Relaxed point defects in ZnTiNb2O8 (C2/c)

Each is one defect in a periodic cell, named by the atoms that it adds and removes. Nearby atoms may have rearranged, and its site needn't be the most stable one. Unless it was free, the lattice is the bulk crystal's, which may come from another functional.

Ti in place of one Nb atom (Nb31O128Ti17Zn16, charge -1), loosely relaxed in r2SCAN:
192
Lattice="-9.4199 0 9.8756 -9.2621 0 -10.055 -9.341 -11.3836 -0.0897" pbc="T T T"
O -19.832 -10.674 -8.083
O -15.056 -7.807 -7.977
O -15.167 -5.01 -8.037
O -10.351 -2.136 -7.921
O -17.565 -9.256 -7.268
O -12.882 -3.552 -7.252
O -12.738 -6.373 -7.195
O -8.064 -0.689 -7.14
Nb -20.999 -10.302 -6.456
Nb -16.25 -10.316 -6.377
Zn -18.609 -7.504 -6.419
Ti -14.022 -7.523 -6.435
Nb -16.369 -4.665 -6.431
Zn -13.968 -1.852 -6.365
Nb -11.586 -4.626 -6.336
Ti -9.295 -1.832 -6.317
O -15.058 -9.122 -5.571
O -19.716 -9.236 -5.514
O -15.189 -6.38 -5.527
O -15.056 -3.579 -5.486
O -10.383 -3.432 -5.532
O -10.516 -0.681 -5.496
O -10.624 -6.282 -5.447
O -5.954 -0.592 -5.396
O -21.987 -10.793 -4.842
O -12.91 -7.832 -4.776
O -17.329 -5.11 -4.793
O -17.426 -10.703 -4.736
O -17.569 -7.954 -4.698
O -12.759 -5.012 -4.699
O -12.902 -2.261 -4.662
O -8.231 -2.145 -4.713
Ti -18.659 -9.555 -3.918
Zn -13.983 -9.53 -3.878
Nb -16.368 -6.761 -3.904
Nb -11.619 -6.788 -3.857
Ti -14.002 -3.868 -3.898
Nb -11.703 -1.066 -3.863
Zn -9.312 -3.851 -3.821
Nb -6.932 -1.075 -3.792
O -24.657 -10.798 -3.094
O -19.884 -10.699 -3.091
O -19.745 -7.953 -3.125
O -15.079 -2.265 -3.09
O -15.313 -10.794 -3
O -10.398 -7.951 -3.029
O -15.07 -7.832 -2.978
O -19.986 -5.104 -3.044
O -10.648 -5.104 -2.958
O -15.215 -5.011 -3.044
O -5.73 -2.262 -2.99
O -10.397 -2.137 -2.942
O -17.596 -9.246 -2.312
O -22.253 -9.118 -2.263
O -17.345 -6.279 -2.294
O -12.934 -3.555 -2.277
O -12.678 -0.588 -2.256
O -12.916 -9.121 -2.169
O -12.779 -6.378 -2.206
O -8.013 -6.285 -2.213
O -17.588 -3.429 -2.215
O -8.108 -0.691 -2.155
O -3.332 -0.585 -2.161
O -8.246 -3.451 -2.105
Nb -25.632 -10.313 -1.485
Nb -21.07 -10.306 -1.453
Nb -16.292 -10.312 -1.398
Nb -11.707 -10.302 -1.363
Ti -23.384 -7.495 -1.446
Zn -18.677 -7.534 -1.424
Ti -14.005 -7.521 -1.382
Nb -20.966 -4.623 -1.44
Nb -16.389 -4.619 -1.411
Nb -11.628 -4.619 -1.367
Zn -14.004 -1.85 -1.387
Ti -18.676 -1.828 -1.426
Zn -9.3 -7.53 -1.288
Nb -7.063 -4.654 -1.27
Ti -9.337 -1.843 -1.337
Zn -4.661 -1.846 -1.285
O -24.42 -9.134 -0.703
O -15.095 -9.123 -0.591
O -15.232 -6.375 -0.554
O -20.005 -6.278 -0.552
O -19.763 -3.429 -0.639
O -19.757 -9.242 -0.535
O -5.922 -6.397 -0.455
O -10.669 -6.279 -0.46
O -15.089 -3.552 -0.489
O -10.431 -3.433 -0.547
O -10.563 -0.689 -0.512
O -15.333 -0.595 -0.511
O -10.406 -9.234 -0.447
O -5.741 -3.556 -0.401
O -1.216 -0.678 -0.426
O -5.995 -0.59 -0.417
O -22.283 -7.828 0.131
O -22.042 -10.786 0.153
O -12.691 -10.788 0.235
O -26.801 -10.693 0.155
O -17.469 -10.7 0.243
O -12.946 -7.832 0.223
O -17.365 -5.103 0.195
O -22.137 -5.01 0.193
O -17.614 -2.138 0.176
O -17.606 -7.955 0.278
O -8.029 -5.121 0.306
O -12.802 -5.007 0.287
O -12.942 -2.26 0.323
O -8.275 -2.144 0.27
O -8.24 -7.93 0.425
O -3.588 -2.253 0.417
Zn -23.395 -9.5 1.022
Ti -18.7 -9.554 1.065
Zn -14.024 -9.539 1.11
Ti -9.308 -9.493 1.149
Nb -20.989 -6.763 1.053
Nb -16.408 -6.765 1.082
Nb -11.643 -6.759 1.14
Ti -14.024 -3.864 1.111
Zn -18.697 -3.848 1.064
Nb -16.312 -1.069 1.094
Nb -11.743 -1.067 1.122
Ti -7.085 -6.74 1.184
Zn -9.359 -3.862 1.153
Ti -4.695 -3.875 1.202
Nb -6.972 -1.074 1.185
Nb -2.39 -1.06 1.22
O -24.696 -10.794 1.894
O -19.925 -10.699 1.891
O -19.784 -7.955 1.854
O -20.021 -5.103 1.937
O -15.252 -5.009 1.935
O -15.114 -2.261 1.9
O -15.357 -10.794 1.983
O -10.454 -7.943 1.958
O -15.109 -7.833 2.001
O -10.692 -5.101 2.036
O -5.772 -2.262 1.987
O -10.443 -2.136 2.044
O -17.635 -9.244 2.668
O -22.304 -9.122 2.719
O -17.385 -6.281 2.685
O -12.968 -3.553 2.716
O -12.717 -0.588 2.731
O -12.959 -9.118 2.814
O -12.825 -6.372 2.779
O -8.017 -6.29 2.766
O -17.625 -3.432 2.768
O -8.15 -0.683 2.822
O -3.371 -0.585 2.82
O -8.295 -3.43 2.86
Nb -21.107 -10.306 3.527
Nb -16.335 -10.311 3.589
Zn -18.717 -7.534 3.558
Ti -14.044 -7.521 3.603
Nb -16.426 -4.619 3.575
Nb -11.668 -4.622 3.641
Zn -14.042 -1.845 3.606
Ti -9.378 -1.831 3.643
O -19.799 -9.243 4.448
O -15.133 -9.123 4.391
O -15.273 -6.375 4.425
O -10.467 -3.429 4.436
O -10.71 -6.28 4.525
O -15.127 -3.552 4.496
O -10.605 -0.683 4.469
O -6.036 -0.591 4.559
O -22.077 -10.796 5.131
O -17.51 -10.694 5.226
O -12.986 -7.831 5.205
O -17.405 -5.102 5.175
O -8.318 -2.137 5.247
O -17.645 -7.951 5.258
O -12.845 -5.01 5.274
O -12.976 -2.264 5.309
Ti -18.737 -9.542 6.055
Zn -14.058 -9.541 6.094
Nb -16.446 -6.762 6.069
Nb -11.689 -6.766 6.133
Ti -14.078 -3.873 6.108
Zn -9.39 -3.853 6.133
Nb -11.78 -1.074 6.11
Nb -7.012 -1.073 6.163
O -19.96 -10.698 6.873
O -15.296 -5.013 6.926
O -15.147 -7.832 6.981
O -10.475 -2.141 7.028
O -17.669 -9.24 7.654
O -13.003 -3.551 7.699
O -12.864 -6.372 7.763
O -8.186 -0.684 7.804
